Relaxed structures: P2/c GdTaO4(010) on Fd-3m C(111)

2 cells of GdTaO4(010) on 10 of C(111), with [100] along [10-1]; the film is strained by +3.0% and −2.1% in the plane and −0.1% along its normal. The learned potential PET-MAD placed the film on the substrate, for up to three pairs of terminations. DFT then relaxed up to 6 Å on each side of the interface, with the rest of the substrate held and the rest of the film rigid, and the same atoms of each slab alone.

The strained slab of P2/c GdTaO4(010) alone (16 Gd, 64 O and 16 Ta atoms), relaxed in r2SCAN+rVV10:
96
Lattice="-5.0329 0 0 -1.2582 -10.8966 0 0 0 34.56" pbc="T T F"
O -3.489 -9.179 6.825
O -5.375 -6.975 6.826
O -2.859 -3.731 6.825
O -4.746 -1.527 6.826
Gd -2.23 -10.801 7.757
Gd -1.601 -5.353 7.757
Ta -4.432 -8.077 7.941
Ta -3.803 -2.629 7.941
O -5.799 -9.328 8.68
O -3.064 -6.827 8.68
O -5.17 -3.88 8.68
O -2.435 -1.378 8.68
O -3.426 -9.541 9.486
O -5.437 -6.614 9.486
O -2.797 -4.093 9.486
O -4.808 -1.166 9.486
Ta -4.747 -10.801 10.176
Ta -4.117 -5.353 10.176
Gd -1.915 -8.077 10.531
Gd -1.286 -2.629 10.531
O -5.883 -9.957 11.37
O -2.981 -6.198 11.37
O -5.254 -4.508 11.37
O -2.352 -0.75 11.37
O -3.271 -8.893 12.284
O -5.596 -7.262 12.289
O -2.642 -3.445 12.284
O -4.966 -1.814 12.289
Gd -2.231 -10.802 13.104
Gd -1.602 -5.354 13.104
Ta -4.432 -8.079 13.502
Ta -3.803 -2.631 13.502
O -5.769 -9.353 14.219
O -3.096 -6.804 14.217
O -5.14 -3.905 14.219
O -2.467 -1.355 14.217
O -3.413 -9.526 14.883
O -5.451 -6.632 14.89
O -2.784 -4.077 14.883
O -4.822 -1.183 14.89
Ta -4.748 -10.802 15.603
Ta -4.119 -5.354 15.603
Gd -1.916 -8.078 16.001
Gd -1.287 -2.63 16.001
O -5.909 -9.986 16.821
O -2.954 -6.169 16.817
O -5.279 -4.538 16.821
O -2.325 -0.72 16.817
O -3.271 -8.893 17.737
O -5.596 -7.262 17.742
O -2.642 -3.445 17.737
O -4.966 -1.814 17.742
Gd -2.231 -10.802 18.557
Gd -1.602 -5.354 18.557
Ta -4.432 -8.079 18.956
Ta -3.803 -2.631 18.956
O -5.769 -9.353 19.673
O -3.096 -6.804 19.671
O -5.14 -3.905 19.673
O -2.467 -1.355 19.671
O -3.413 -9.526 20.337
O -5.451 -6.632 20.344
O -2.784 -4.077 20.337
O -4.822 -1.183 20.344
Ta -4.748 -10.802 21.057
Ta -4.119 -5.354 21.057
Gd -1.916 -8.078 21.455
Gd -1.287 -2.63 21.455
O -5.909 -9.986 22.274
O -2.954 -6.169 22.27
O -5.279 -4.538 22.274
O -2.325 -0.72 22.27
O -3.284 -8.929 23.154
O -5.583 -7.228 23.157
O -2.655 -3.48 23.154
O -4.954 -1.78 23.157
Gd -2.231 -10.801 23.994
Gd -1.602 -5.353 23.994
Ta -4.433 -8.079 24.337
Ta -3.804 -2.631 24.337
O -5.762 -9.332 25.028
O -3.107 -6.826 25.026
O -5.133 -3.883 25.028
O -2.477 -1.377 25.026
O -3.381 -9.559 25.836
O -5.488 -6.594 25.84
O -2.752 -4.11 25.836
O -4.859 -1.146 25.84
Ta -4.752 -10.798 26.584
Ta -4.123 -5.35 26.584
Gd -1.919 -8.074 26.715
Gd -1.29 -2.626 26.715
O -5.699 -9.67 27.677
O -3.168 -6.474 27.674
O -5.07 -4.222 27.677
O -2.539 -1.025 27.674
